Relaxed structures: BN on BiClTe

In the stack, the two sheets are strained by up to about 3% to share a cell.

The stack (B21Bi7Cl7N21Te7), relaxed in r2SCAN+rVV10:
63
Lattice="11.351 0 0 5.6755 9.8303 0 0 0 20.9902" pbc="T T F"
Cl 4.864 0.936 7.016
Cl 12.163 2.342 7.016
Cl 8.108 3.744 7.016
Cl 4.054 5.15 7.016
Cl 11.351 6.553 7.016
Cl 7.297 7.957 7.016
Cl 14.593 9.362 7.016
Bi 0 0 8.624
Bi 7.298 1.405 8.624
Bi 3.243 2.808 8.623
Bi 10.541 4.212 8.623
Bi 6.486 5.618 8.623
Bi 13.783 7.022 8.623
Bi 9.729 8.426 8.622
Te 2.434 0.468 10.373
Te 9.729 1.873 10.373
Te 5.676 3.277 10.374
Te 12.971 4.681 10.373
Te 8.919 6.087 10.372
Te 4.865 7.49 10.373
Te 12.162 8.892 10.372
B 0.31 0.17 13.994
N 4.094 0.17 13.988
N 1.661 0.638 14.001
B 9.229 0.638 13.988
B 6.796 1.106 13.993
N 10.58 1.106 13.994
B 4.364 1.574 13.987
N 8.147 1.574 13.988
B 1.931 2.042 13.989
N 5.715 2.042 13.992
N 3.283 2.511 13.983
B 10.85 2.51 13.989
B 8.418 2.978 13.988
N 12.201 2.979 13.986
B 5.985 3.447 13.989
N 9.769 3.447 13.989
B 3.553 3.915 13.99
N 7.337 3.915 13.988
N 4.905 4.383 13.992
B 12.472 4.383 13.989
B 10.039 4.852 13.993
N 13.824 4.851 13.999
B 7.608 5.319 13.992
N 11.391 5.319 13.987
B 5.175 5.787 13.99
N 8.959 5.787 14.006
N 6.526 6.255 13.983
B 14.094 6.255 13.993
N 4.093 6.723 13.996
B 11.661 6.724 13.985
B 9.229 7.191 13.991
N 13.012 7.191 13.986
B 6.796 7.66 13.986
N 10.58 7.66 13.985
N 8.148 8.128 13.986
B 15.715 8.128 13.989
N 5.715 8.596 13.99
B 13.282 8.596 13.99
B 10.851 9.064 13.991
N 14.634 9.064 13.985
B 8.417 9.532 13.991
N 12.201 9.533 14.002
